Relaxed crystal structures

Be13Sb (Fm-3c), relaxed in r2SCAN:
{"group": "Fm-3c", "cell": {"a": 10.268}, "sites": [["Sb", "8a", 0.25, 0.25, 0.25], ["Be", "8b", 0, 0, 0], ["Be", "96i", 0, 0.11, 0.1771]]}

BaCuBe12 (Fm-3c), relaxed in r2SCAN:
{"group": "Fm-3c", "cell": {"a": 10.762}, "sites": [["Ba", "8a", 0.25, 0.25, 0.25], ["Cu", "8b", 0, 0, 0], ["Be", "96i", 0, 0.109, 0.1771]]}

BaBe12B (Fm-3c), relaxed in r2SCAN:
{"group": "Fm-3c", "cell": {"a": 10.497}, "sites": [["Ba", "8a", 0.25, 0.25, 0.25], ["B", "8b", 0, 0, 0], ["Be", "96i", 0, 0.1057, 0.1719]]}

RaBe13 (Fm-3c), relaxed in r2SCAN:
{"group": "Fm-3c", "cell": {"a": 10.75}, "sites": [["Ra", "8a", 0.25, 0.25, 0.25], ["Be", "8b", 0, 0, 0], ["Be", "96i", 0, 0.1056, 0.1732]]}

BaBe13 (P4/mbm), relaxed in r2SCAN:
{"group": "P4/mbm", "cell": {"a": 7.412, "c": 5.793}, "sites": [["Ba", "2b", 0, 0, 0.5], ["Be", "2d", 0, 0.5, 0], ["Be", "8k", 0.6068, 0.1068, 0.3039], ["Be", "8k", 0.1809, 0.6809, 0.1941], ["Be", "8i", 0.9371, 0.7881, 0]]}

BaBe13 (P-6), relaxed in r2SCAN:
{"group": "P-6", "cell": {"a": 7.927, "c": 9.388}, "sites": [["Ba", "1b", 0, 0, 0.5], ["Ba", "1d", "1/3", "2/3", 0.5], ["Ba", "1f", "2/3", "1/3", 0.5], ["Be", "1a", 0, 0, 0], ["Be", "3j", 0.078, 0.3096, 0], ["Be", "3j", 0.1498, 0.6144, 0], ["Be", "3j", 0.3068, 0.231, 0], ["Be", "3j", 0.5366, 0.1529, 0], ["Be", "2h", "1/3", "2/3", 0.185], ["Be", "6l", 0.4104, 0.9746, 0.2025], ["Be", "6l", 0.4859, 0.2824, 0.1935], ["Be", "6l", 0.6413, 0.8976, 0.2019], ["Be", "6l", 0.8703, 0.8191, 0.1935]]}

BaBe13 (P-3), relaxed in r2SCAN:
{"group": "P-3", "cell": {"a": 8.02, "c": 11.251}, "sites": [["Ba", "1b", 0, 0, 0.5], ["Ba", "3f", 0.5, 0, 0.5], ["Be", "2d", "1/3", "2/3", 0.0808], ["Be", "6g", 0.4086, 0.9737, 0.0808], ["Be", "6g", 0.4876, 0.2811, 0.0803], ["Be", "6g", 0.6411, 0.897, 0.0797], ["Be", "6g", 0.8718, 0.8195, 0.0807], ["Be", "2d", "2/3", "1/3", 0.2489], ["Be", "6g", 0.5911, 0.0269, 0.2366], ["Be", "6g", 0.5129, 0.7191, 0.2465], ["Be", "6g", 0.3583, 0.1033, 0.2472], ["Be", "6g", 0.1285, 0.1817, 0.2429]]}
